Trigonal SnBi4O7 from first principles

SnBi4O7 was derived from SnBi4S7 (P-3m1; itself a constructed crystal) by replacing S by O.

Method
Structure relaxed by r2SCAN+rVV10 in our DFT code. Also run on that structure: HLE17 (VASP). Relaxed separately: rVV10 (our DFT code).

Computing times, on virtual CPUs of a shared AMD EPYC server
Method | k-points | One run
r2SCAN+rVV10 (our DFT code) | 10×10×2 | 65 s on 1 CPU
rVV10 (our DFT code) | 10×10×2 | 40 s on 1 CPU
revTPSS (VASP) | 10×10×2 | not given
HLE17 (VASP) | 10×10×2 | not given
HSE06 (our DFT code) | 10×10×2 | 1.8 min on 6 CPUs
One run is the wall time to compute the 12-atom cell from scratch, at fixed geometry with those k-points, plus any analysis of its bands, orbitals and charges, which differs between methods.

A machine-learned potential finds that this structure, once disturbed, distorts and gains at least 200 meV per atom. Spin-orbit coupling is left out of the properties listed below, though the crystal holds Bi. HLE17 is the meta-GGA TPSS with its exchange raised by a quarter and its correlation halved, for band gaps. The density of states is a broadened average over interpolated bands, and can be 20% or more from the value at the Fermi level itself.

Properties
Property | r2SCAN+rVV10 | rVV10 | HLE17
Band gap (eV) | 0.00 | 0.00 | 0.39
Formation energy (eV/atom) | −1.010 | −1.125 | n/a
Volume per atom (Å³) | 16.49 | 17.26 | n/a
Density of states within 0.4 eV of E_F (states/eV per atom) | 0.11 | 0.12 | n/a
Highest phonon at Γ (cm⁻¹) | 388 | 363 | n/a

It has no band gap in r2SCAN+rVV10, and the states at the Fermi level are mainly O p and Sn s.

Stability
At 0 K, r2SCAN+rVV10 finds it unstable, with imaginary vibration at the zone centre (down to 173i cm⁻¹).

Structure
The crystal is trigonal (P-3m1). Its primitive cell in fractional coordinates:
a, b, c = 3.62, 3.62, 17.446 Å; α, β, γ = 90°, 90°, 120°
O 0 0 0.5
O 0 0 0.223
O 0 0 0.777
O 0.3333 0.6667 0.6406
O 0.6667 0.3333 0.3594
O 0.3333 0.6667 0.9196
O 0.6667 0.3333 0.0804
Sn 0 0 0
Bi 0.3333 0.6667 0.1733
Bi 0.6667 0.3333 0.8267
Bi 0.3333 0.6667 0.4097
Bi 0.6667 0.3333 0.5903